Relaxed structures from a DFT study of randomly placed Si atoms on Ir sites in Ir (Fm-3m); 5.8 per 100 lattice sites

They can include metastable forms, forms that only their symmetry keeps from distorting, and reference structures, such as a clean host or a free molecule. Many lattices were held, and may come from another functional. Learned potentials proposed many of the starting structures, and made any amorphous part.

A periodic cell (196 Ir and 12 Si atoms), relaxed in PBEsol with the lattice free:
208
Lattice="3.8287 -9.5576 9.5718 3.823 -7.6501 -11.4877 13.3901 5.7353 0.0048" pbc="T T T"
Ir 5.726 -7.65 -9.576
Ir 7.647 -5.723 -9.566
Ir 11.467 -5.724 -9.577
Ir 13.378 -3.818 -9.578
Ir 17.203 -3.828 -9.568
Ir 15.286 -1.914 -9.574
Ir 9.289 -3.556 -9.304
Ir 5.745 -9.562 -7.654
Ir 9.567 -9.571 -7.672
Ir 11.469 -7.673 -7.662
Ir 13.377 -5.752 -7.652
Ir 17.208 -5.751 -7.653
Ir 5.762 -5.729 -7.664
Ir 9.574 -5.737 -7.66
Ir 11.457 -3.844 -7.671
Ir 15.296 -3.834 -7.672
Ir 13.373 -1.911 -7.65
Ir 15.298 -0.002 -7.654
Ir 3.819 -7.659 -7.64
Ir 7.675 -7.63 -7.629
Si 7.557 -3.92 -7.557
Ir 13.38 -7.666 -5.759
Ir 9.545 -3.836 -5.76
Ir 13.387 -3.828 -5.753
Ir 7.685 -1.952 -5.776
Ir 11.471 -1.927 -5.76
Ir 5.745 -11.476 -5.741
Ir 9.573 -11.451 -5.748
Ir 7.664 -9.554 -5.744
Ir 11.405 -9.488 -5.711
Ir 5.735 -7.682 -5.735
Si 9.577 -7.647 -5.738
Ir 17.227 -7.636 -5.747
Ir 7.648 -5.759 -5.731
Ir 11.457 -5.758 -5.744
Ir 3.814 -5.744 -5.735
Ir 15.299 -5.731 -5.727
Ir 1.919 -3.838 -5.724
Ir 5.727 -3.827 -5.725
Ir 17.237 -3.83 -5.729
Ir 15.294 -1.918 -5.729
Ir 13.404 0.001 -5.728
Ir 9.594 -13.382 -3.851
Ir 11.491 -11.45 -3.824
Ir 15.312 -11.483 -3.832
Ir 7.621 -11.435 -3.837
Ir 13.391 -9.571 -3.837
Ir 17.223 -9.564 -3.825
Si 5.699 -9.543 -3.828
Ir 9.54 -9.543 -3.833
Ir 7.634 -7.661 -3.824
Ir 15.297 -7.664 -3.831
Ir 19.137 -7.655 -3.823
Ir 3.811 -7.636 -3.821
Ir 11.45 -7.633 -3.839
Ir 5.735 -5.739 -3.834
Ir 9.561 -5.742 -3.835
Ir 13.395 -5.743 -3.829
Ir 17.23 -5.725 -3.823
Ir 3.795 -3.852 -3.823
Ir 7.646 -3.816 -3.823
Ir 11.471 -3.837 -3.829
Ir 15.304 -3.826 -3.829
Ir 5.751 -1.901 -3.801
Ir 9.552 -1.922 -3.825
Ir 13.413 -1.892 -3.819
Ir 7.643 -0.016 -3.816
Ir 11.475 -0.002 -3.833
Si 15.325 -0.023 -3.82
Ir 13.414 1.89 -3.818
Ir 9.556 -15.293 -1.92
Ir 7.649 -13.382 -1.929
Ir 11.477 -13.389 -1.906
Ir 15.308 -13.373 -1.902
Ir 5.745 -11.466 -1.931
Ir 9.562 -11.479 -1.907
Ir 13.388 -11.471 -1.889
Si 17.224 -11.487 -1.894
Ir 7.638 -9.551 -1.921
Ir 11.486 -9.57 -1.91
Ir 15.333 -9.584 -1.934
Ir 19.106 -9.578 -1.91
Ir 5.724 -7.658 -1.92
Ir 17.195 -7.661 -1.894
Ir 9.564 -7.642 -1.916
Ir 13.412 -7.624 -1.913
Ir 11.493 -5.761 -1.921
Ir 3.802 -5.741 -1.908
Ir 7.639 -5.736 -1.912
Ir 15.317 -5.736 -1.914
Ir 1.925 -3.824 -1.916
Ir 5.738 -3.82 -1.911
Ir 9.549 -3.812 -1.915
Ir 13.373 -3.827 -1.912
Ir 17.226 -3.824 -1.92
Ir 3.838 -1.91 -1.91
Si 7.663 -1.909 -1.914
Ir 11.484 -1.909 -1.921
Ir 15.293 -1.898 -1.905
Ir 5.738 0.015 -1.907
Ir 9.562 -0.007 -1.913
Ir 13.392 0.001 -1.908
Ir 11.495 1.921 -1.906
Ir 13.383 3.81 -1.911
Si 11.396 -11.381 -0.098
Ir 7.639 -15.31 0.001
Ir 9.551 -13.389 -0.01
Ir 7.664 -11.465 -0.005
Ir 15.289 -11.456 -0.002
Ir 5.742 -9.571 0.005
Ir 9.574 -9.552 0.006
Ir 17.201 -9.559 0.004
Ir 13.479 -9.47 -0.029
Ir 7.639 -7.652 -0.014
Ir 11.492 -7.664 0.005
Si 15.302 -7.652 -0.028
Ir 19.13 -7.655 0.005
Ir 3.816 -7.643 -0.011
Ir 13.415 -5.758 -0.002
Ir 5.742 -5.732 0.017
Ir 9.578 -5.736 -0.004
Ir 17.21 -5.744 -0.002
Ir 3.8 -3.85 -0.007
Ir 7.653 -3.812 -0.009
Ir 11.475 -3.825 0.002
Ir 15.293 -3.827 0.017
Ir 1.914 -1.911 0.003
Ir 5.757 -1.913 -0.019
Ir 9.572 -1.924 -0.013
Ir 13.391 -1.905 0.004
Ir 0.006 -0.002 -0.005
Ir 3.832 0.011 -0.003
Ir 7.648 -0.014 -0.016
Ir 11.473 0.002 0.02
Si 15.281 0.015 -0.004
Ir 5.74 1.933 0.033
Ir 9.563 1.913 0.005
Ir 13.426 1.879 0.003
Ir 11.455 3.849 -0.003
Ir 11.584 -9.71 1.822
Ir 7.66 -13.392 1.913
Ir 5.758 -11.47 1.913
Ir 9.641 -11.538 1.881
Ir 7.665 -9.555 1.918
Ir 15.312 -9.55 1.918
Ir 5.745 -7.655 1.921
Ir 9.58 -7.661 1.907
Ir 13.403 -7.654 1.91
Ir 17.219 -7.638 1.914
Ir 11.489 -5.752 1.919
Ir 3.821 -5.74 1.897
Ir 7.658 -5.742 1.924
Ir 15.309 -5.747 1.9
Ir 1.92 -3.825 1.912
Ir 5.753 -3.839 1.909
Ir 9.561 -3.839 1.918
Ir 13.392 -3.83 1.913
Ir 17.223 -3.826 1.916
Ir 3.825 -1.899 1.92
Ir 7.656 -1.913 1.914
Ir 11.451 -1.91 1.95
Ir 15.301 -1.894 1.904
Ir 5.74 0.013 1.904
Ir 9.569 -0.001 1.907
Ir 13.397 -0.004 1.909
Ir 11.478 1.921 1.915
Si 13.498 -11.378 1.991
Ir 7.672 -11.474 3.821
Ir 5.742 -9.565 3.835
Ir 9.598 -9.577 3.804
Ir 11.488 -7.657 3.823
Ir 3.828 -7.65 3.815
Ir 7.666 -7.634 3.829
Ir 15.316 -7.642 3.827
Ir 9.589 -5.76 3.801
Ir 5.747 -5.731 3.837
Ir 13.395 -5.74 3.834
Ir 17.217 -5.746 3.823
Ir 3.838 -3.823 3.823
Si 7.593 -3.836 3.76
Ir 11.475 -3.835 3.829
Ir 15.306 -3.819 3.841
Ir 13.37 -1.906 3.824
Ir 11.457 0.002 3.837
Ir 15.313 -0.006 3.812
Ir 13.396 -9.54 3.85
Ir 9.447 -2.099 3.939
Ir 5.757 -11.469 5.727
Ir 7.663 -9.539 5.741
Ir 13.405 -7.658 5.747
Ir 5.743 -7.64 5.737
Ir 9.571 -7.637 5.733
Ir 3.831 -5.737 5.746
Ir 11.463 -5.727 5.744
Ir 7.741 -5.568 5.656
Ir 13.386 -3.827 5.75
Ir 17.233 -3.822 5.741
Ir 11.474 -1.913 5.742
Ir 15.302 -1.914 5.73
Ir 15.306 -5.719 5.751
Si 9.652 -3.823 5.848
Ir 5.74 -9.568 7.647
Ir 7.643 -7.626 7.646
Ir 11.484 -7.656 7.662
Ir 3.833 -7.642 7.653
Ir 9.567 -5.747 7.669
Ir 13.385 -5.739 7.671
Ir 15.29 -3.815 7.675

A periodic cell (196 Ir and 12 Si atoms), relaxed in PBEsol with the lattice free:
208
Lattice="3.8351 -7.6456 -11.4726 -11.4943 3.8283 -7.6486 7.6636 11.4743 -3.8304" pbc="T T T"
Ir -1.915 3.828 -21.033
Ir -0.01 5.733 -21.037
Ir -5.84 -1.81 -19.297
Si -3.916 3.821 -19.179
Ir 1.906 5.765 -19.156
Ir -3.813 0.014 -19.13
Ir -1.951 1.995 -19.094
Ir 0.005 3.839 -19.121
Ir -1.941 5.676 -19.105
Ir -0.005 7.675 -19.113
Ir -5.743 -3.81 -17.228
Ir -7.65 -1.9 -17.219
Ir -3.829 -1.894 -17.224
Ir -5.765 0.011 -17.23
Ir -1.898 0.019 -17.211
Ir -3.815 1.95 -17.238
Ir -0.001 1.927 -17.213
Ir 3.82 1.943 -17.217
Ir 1.918 3.843 -17.219
Ir 5.712 3.873 -17.241
Ir -3.797 5.7 -17.242
Ir -0.016 5.742 -17.222
Ir 3.825 5.743 -17.219
Ir -1.903 7.654 -17.222
Ir 1.921 7.66 -17.22
Si -0.003 9.616 -17.215
Ir -1.9 11.461 -17.217
Si -1.827 3.821 -17.148
Ir 7.582 3.671 -15.41
Ir -3.826 -3.818 -15.307
Si 0.023 -3.794 -15.297
Ir -5.759 -1.919 -15.303
Ir -1.909 -1.915 -15.307
Ir 1.924 -1.943 -15.285
Ir -7.661 -0.012 -15.279
Ir -3.844 0.006 -15.316
Ir 0.004 -0.001 -15.303
Ir 3.844 0.016 -15.296
Ir -5.74 1.911 -15.312
Ir -1.909 1.913 -15.297
Ir 1.913 1.92 -15.295
Ir -3.81 3.825 -15.318
Ir 0.005 3.834 -15.303
Ir 3.841 3.825 -15.304
Ir -1.905 5.734 -15.312
Ir 5.764 5.735 -15.3
Ir 1.902 5.754 -15.299
Ir -3.825 7.638 -15.308
Ir 0.008 7.669 -15.318
Ir 3.827 7.656 -15.299
Ir -1.903 9.564 -15.318
Ir 1.9 9.569 -15.325
Si 5.662 1.905 -15.201
Ir 0.004 -5.73 -13.387
Ir -1.91 -3.826 -13.396
Ir 1.906 -3.826 -13.369
Ir -3.847 -1.9 -13.396
Ir -0.002 -1.933 -13.397
Ir 3.825 -1.884 -13.355
Ir -5.749 -0.008 -13.382
Ir -1.906 -0.016 -13.378
Ir 1.92 0.006 -13.371
Ir 5.737 -0.023 -13.359
Ir -7.674 1.917 -13.379
Ir -3.825 1.91 -13.394
Ir 0.017 1.912 -13.387
Ir 3.829 1.903 -13.369
Ir 7.655 1.904 -13.41
Ir -5.741 3.825 -13.388
Ir -1.934 3.827 -13.403
Ir 1.927 3.828 -13.381
Ir 5.749 3.808 -13.404
Ir 9.568 3.823 -13.411
Ir -3.82 5.739 -13.391
Ir 0 5.742 -13.387
Ir 3.831 5.735 -13.388
Ir 7.646 5.731 -13.398
Ir -5.72 7.663 -13.397
Ir -1.916 7.663 -13.389
Ir 1.926 7.659 -13.394
Ir 5.73 7.658 -13.387
Ir -3.834 9.546 -13.393
Ir 0.007 9.568 -13.396
Ir 3.836 9.57 -13.375
Ir -1.92 11.486 -13.387
Ir 3.831 -7.637 -11.467
Ir 1.929 -5.729 -11.467
Ir -0.004 -3.826 -11.471
Ir 5.741 -1.959 -11.481
Ir -1.918 -1.909 -11.477
Ir 1.921 -1.88 -11.472
Ir -7.668 0.02 -11.46
Ir -3.823 -0.004 -11.468
Ir -0.009 0.013 -11.462
Ir -9.588 1.93 -11.493
Ir -5.744 1.901 -11.462
Ir -1.919 1.921 -11.477
Ir 1.914 1.92 -11.456
Ir 5.754 1.9 -11.494
Ir -7.629 3.799 -11.477
Ir -3.83 3.831 -11.477
Ir -0.01 3.839 -11.486
Ir 3.821 3.831 -11.471
Ir 7.678 3.802 -11.492
Ir -5.739 5.745 -11.468
Ir -1.898 5.737 -11.471
Ir 1.924 5.727 -11.463
Ir 5.755 5.727 -11.477
Ir 9.565 5.722 -11.481
Ir 3.831 7.648 -11.463
Ir -3.826 7.652 -11.466
Ir 0.011 7.653 -11.482
Ir 7.669 7.653 -11.492
Ir -5.743 9.557 -11.493
Ir -1.902 9.563 -11.486
Ir 1.916 9.567 -11.474
Ir -3.832 11.481 -11.473
Ir 0.002 11.492 -11.492
Ir -1.898 13.397 -11.497
Ir 3.789 -3.794 -11.441
Si 3.829 0.017 -11.431
Ir 1.904 -3.818 -9.551
Ir 0.003 -1.908 -9.556
Ir 3.835 -1.857 -9.582
Ir -5.761 0.018 -9.562
Ir -1.917 0.007 -9.559
Ir 5.795 0.005 -9.587
Si -7.686 1.914 -9.586
Ir -3.842 1.918 -9.559
Ir 0.004 1.92 -9.565
Ir 3.842 1.879 -9.593
Ir -9.574 3.817 -9.591
Ir -1.918 3.831 -9.551
Ir 5.751 3.808 -9.564
Ir -7.671 5.738 -9.586
Ir -3.83 5.742 -9.554
Ir -0.002 5.748 -9.561
Ir 3.851 5.731 -9.552
Ir 7.676 5.731 -9.569
Ir -1.916 7.646 -9.561
Ir 5.745 7.638 -9.564
Ir -5.744 7.651 -9.572
Ir 0.003 9.549 -9.558
Ir 3.831 9.58 -9.56
Ir -1.912 11.473 -9.586
Ir 1.913 11.487 -9.569
Ir 0 13.398 -9.584
Ir 1.908 0.011 -9.546
Ir -5.737 3.815 -9.548
Ir 1.913 3.841 -9.533
Ir 1.921 7.643 -9.549
Ir -3.828 9.559 -9.544
Ir -5.759 1.921 -7.66
Ir 5.751 1.904 -7.674
Ir -7.681 3.837 -7.685
Ir 7.659 7.657 -7.654
Ir -1.922 9.573 -7.664
Ir -0.012 11.479 -7.669
Ir -1.92 -1.909 -7.644
Ir 1.906 -1.899 -7.627
Ir -3.835 0.001 -7.641
Ir 0.006 0.017 -7.615
Ir 3.815 -0.001 -7.635
Ir -1.916 1.918 -7.649
Ir 1.914 1.91 -7.629
Ir -3.831 3.828 -7.638
Ir 0.007 3.833 -7.647
Ir 3.84 3.842 -7.618
Ir -5.765 5.749 -7.641
Ir 5.747 5.745 -7.642
Ir -1.912 5.751 -7.641
Ir 1.933 5.754 -7.608
Ir 3.827 7.629 -7.622
Ir -3.826 7.662 -7.647
Ir 0.025 7.653 -7.626
Ir 1.925 9.578 -7.641
Ir 5.737 9.56 -7.644
Ir 3.835 11.472 -7.641
Si 1.963 -0.004 -5.752
Si 3.817 5.722 -5.768
Si 3.913 9.57 -5.822
Ir 7.671 9.569 -5.753
Ir -0.005 -1.914 -5.75
Ir -1.896 0.009 -5.739
Ir -3.825 1.945 -5.726
Ir -0.008 1.928 -5.71
Ir 3.865 1.93 -5.749
Ir -5.742 3.835 -5.729
Ir -1.906 3.838 -5.726
Ir 1.908 3.836 -5.714
Ir -3.824 5.72 -5.729
Ir 0.002 5.739 -5.716
Ir -1.894 7.639 -5.723
Ir 5.738 7.651 -5.73
Ir 5.763 11.5 -5.744
Ir 2 7.855 -5.638
Ir 1.963 1.831 -3.935
Ir 1.935 5.769 -3.861
Ir 0.007 0.011 -3.833
Ir -5.73 1.937 -3.841
Ir -1.939 1.93 -3.835
Ir 3.834 3.827 -3.827
Ir 3.857 7.607 -3.797
Ir 5.741 9.551 -3.837
Ir 0.116 3.708 -3.601
Si -0.061 1.816 -1.906
Si 2.011 3.876 -1.945
Ir 3.822 5.731 -1.916

A periodic cell (196 Ir and 12 Si atoms), relaxed in PBEsol with the lattice free:
208
Lattice="-0.0202 11.4643 -7.6518 0.0059 -7.654 -11.4942 -15.3078 0.0223 -0.0071" pbc="T T T"
Ir -15.294 3.807 -19.121
Ir -7.661 3.828 -19.134
Ir -3.827 1.925 -17.255
Ir -15.301 1.919 -17.23
Ir -11.495 1.909 -17.236
Ir -7.669 1.903 -17.235
Ir -13.402 3.818 -17.207
Ir -9.581 3.832 -17.245
Ir -5.745 3.816 -17.223
Ir -1.916 3.815 -17.221
Ir -13.405 -1.9 -15.319
Ir -15.288 0.036 -15.321
Ir -11.477 0.017 -15.318
Ir -3.835 -0.003 -15.334
Si -13.412 1.901 -15.32
Ir -9.569 1.893 -15.307
Ir -5.757 1.888 -15.324
Ir -1.904 1.888 -15.323
Ir -11.522 3.787 -15.325
Ir -7.63 3.836 -15.329
Ir -3.862 3.811 -15.318
Ir -0.012 3.8 -15.309
Ir -13.406 5.744 -15.313
Ir -9.58 5.739 -15.316
Si -5.743 5.739 -15.336
Ir -1.946 5.727 -15.309
Ir -7.753 -0.146 -15.244
Ir -9.476 -3.614 -13.526
Ir -13.4 -3.828 -13.406
Ir -5.77 -3.802 -13.401
Ir -1.925 -3.831 -13.41
Ir -15.304 -1.902 -13.411
Ir -11.5 -1.899 -13.407
Ir -3.84 -1.943 -13.439
Ir -13.394 0.037 -13.423
Ir -9.603 0.014 -13.38
Ir -5.755 -0.025 -13.419
Ir -1.916 -0.013 -13.415
Ir -15.294 1.936 -13.415
Ir -11.495 1.938 -13.392
Ir -7.672 1.909 -13.399
Ir -3.817 1.898 -13.407
Ir -13.385 3.835 -13.393
Ir -9.565 3.823 -13.418
Ir -5.757 3.793 -13.391
Ir -1.935 3.813 -13.405
Ir -15.318 5.747 -13.417
Ir -11.485 5.723 -13.397
Ir -7.647 5.744 -13.428
Ir -3.882 5.714 -13.404
Ir -5.769 7.649 -13.39
Ir -1.946 7.627 -13.409
Ir -13.408 7.656 -13.401
Si -7.588 -1.897 -13.346
Si -7.736 3.826 -11.58
Ir -11.468 -7.615 -11.496
Ir -13.397 -5.721 -11.507
Si -9.564 -5.717 -11.493
Ir -5.732 -5.739 -11.5
Ir -15.304 -3.814 -11.496
Ir -11.43 -3.844 -11.522
Ir -7.678 -3.841 -11.493
Ir -3.817 -3.838 -11.505
Ir -13.385 -1.888 -11.479
Ir -9.565 -1.889 -11.49
Ir -5.765 -1.903 -11.499
Ir -1.929 -1.91 -11.494
Ir -15.304 0.002 -11.505
Ir -11.504 0.004 -11.492
Ir -7.652 -0.009 -11.489
Ir -3.83 -0.024 -11.491
Ir -13.383 1.95 -11.493
Ir -9.586 1.938 -11.489
Ir -5.714 1.866 -11.526
Ir -1.92 1.895 -11.482
Ir -15.317 3.84 -11.496
Si -11.493 3.843 -11.49
Ir -3.853 3.807 -11.478
Ir -13.4 5.736 -11.49
Ir -9.58 5.714 -11.5
Ir -1.929 5.729 -11.482
Ir -7.661 7.646 -11.506
Ir -3.857 7.625 -11.488
Ir -0.024 7.645 -11.486
Ir -11.499 7.664 -11.493
Si -1.918 -5.675 -11.402
Ir -5.85 5.584 -11.413
Ir -7.559 2.124 -9.701
Ir -11.468 -5.728 -9.58
Ir -7.634 -5.734 -9.569
Ir -3.847 -5.737 -9.573
Ir -0.015 -5.743 -9.585
Ir -13.39 -3.805 -9.601
Ir -9.564 -3.828 -9.604
Ir -5.741 -3.824 -9.567
Ir -1.917 -3.833 -9.587
Ir -11.475 -1.901 -9.58
Ir -7.664 -1.91 -9.572
Ir -3.823 -1.916 -9.562
Ir -0.005 -1.919 -9.576
Ir -13.404 0.024 -9.569
Ir -9.561 0.035 -9.565
Ir -5.759 0.016 -9.575
Ir -1.903 -0.014 -9.569
Ir -15.312 1.924 -9.582
Ir -11.483 1.933 -9.583
Ir -3.833 1.894 -9.583
Ir -13.402 3.838 -9.574
Ir -9.58 3.843 -9.556
Ir -1.922 3.812 -9.573
Ir -11.485 5.735 -9.602
Ir -3.858 5.734 -9.567
Ir -0.023 5.735 -9.571
Ir -7.692 5.771 -9.55
Ir -13.41 7.645 -9.581
Ir -5.763 7.637 -9.581
Ir -1.926 7.645 -9.557
Ir -9.596 7.666 -9.575
Ir -11.504 9.567 -9.568
Ir -7.673 9.567 -9.572
Ir -3.826 9.565 -9.557
Ir -0.036 9.565 -9.564
Si -5.663 3.826 -9.511
Ir -3.849 -3.855 -7.658
Ir -11.469 -3.816 -7.675
Ir -7.656 -3.823 -7.662
Ir 0.002 -3.831 -7.666
Ir -13.385 -1.908 -7.676
Ir -9.558 -1.899 -7.657
Ir -5.755 -1.932 -7.651
Ir -1.92 -1.91 -7.652
Ir -11.479 0.01 -7.652
Ir -3.841 -0.004 -7.658
Ir -13.4 1.921 -7.663
Ir -9.564 1.919 -7.679
Ir -5.753 1.913 -7.681
Ir -11.488 3.844 -7.656
Ir -7.668 3.839 -7.672
Ir -3.839 3.814 -7.676
Ir -0.014 3.814 -7.655
Ir -13.413 5.744 -7.68
Ir -5.755 5.72 -7.669
Ir -9.583 5.761 -7.656
Ir -15.312 7.665 -7.653
Ir -11.504 7.668 -7.653
Ir -7.66 7.668 -7.652
Ir -3.854 7.657 -7.656
Ir -13.407 9.563 -7.659
Ir -9.582 9.586 -7.667
Ir -5.744 9.558 -7.659
Ir -1.923 9.571 -7.664
Ir -7.651 0.006 -7.644
Ir -0.007 -0.01 -7.649
Ir -1.925 1.901 -7.649
Ir -1.935 5.732 -7.646
Ir -11.474 -1.897 -5.756
Si -7.664 -1.869 -5.779
Ir -13.391 0.006 -5.754
Ir -13.393 3.84 -5.758
Ir -5.748 3.819 -5.766
Ir -9.538 -3.791 -5.747
Ir -3.834 -1.914 -5.739
Ir -0.001 -1.92 -5.744
Ir -9.558 0.001 -5.747
Ir -5.764 -0.028 -5.743
Ir -1.922 0.001 -5.742
Ir -15.305 1.926 -5.74
Ir -11.495 1.934 -5.738
Ir -7.652 1.91 -5.748
Ir -3.835 1.929 -5.732
Ir -9.568 3.849 -5.742
Ir -1.922 3.811 -5.741
Ir -15.313 5.746 -5.741
Ir -7.664 5.741 -5.737
Ir -3.842 5.719 -5.743
Ir -11.488 5.762 -5.73
Ir -1.922 7.632 -5.736
Ir -13.403 7.671 -5.737
Ir -9.583 7.656 -5.747
Ir -5.763 7.656 -5.73
Ir -9.538 -1.897 -3.855
Ir -7.627 3.815 -3.862
Si -9.669 5.768 -3.907
Ir -13.389 -1.894 -3.834
Ir -5.755 -1.911 -3.838
Ir -1.921 -1.924 -3.831
Ir -11.481 0.019 -3.825
Ir -7.655 0.008 -3.835
Ir -3.817 0.013 -3.81
Ir -0.002 -0.005 -3.822
Ir -13.415 1.928 -3.832
Ir -9.568 1.937 -3.824
Ir -5.728 1.937 -3.849
Ir -1.937 1.928 -3.823
Si -3.82 3.85 -3.829
Ir -0.02 3.806 -3.814
Ir -11.471 3.854 -3.839
Ir -5.74 5.716 -3.846
Ir -1.943 5.717 -3.837
Si -1.925 -0.058 -1.998
Ir -3.876 1.964 -1.955
Ir -13.402 0.029 -1.915
Ir -9.572 0.037 -1.904
Ir -5.727 0.013 -1.914
Ir -11.475 1.942 -1.913
Ir -7.693 1.946 -1.874
Ir -0.172 1.824 -1.817
Ir -3.667 0.107 -0.084
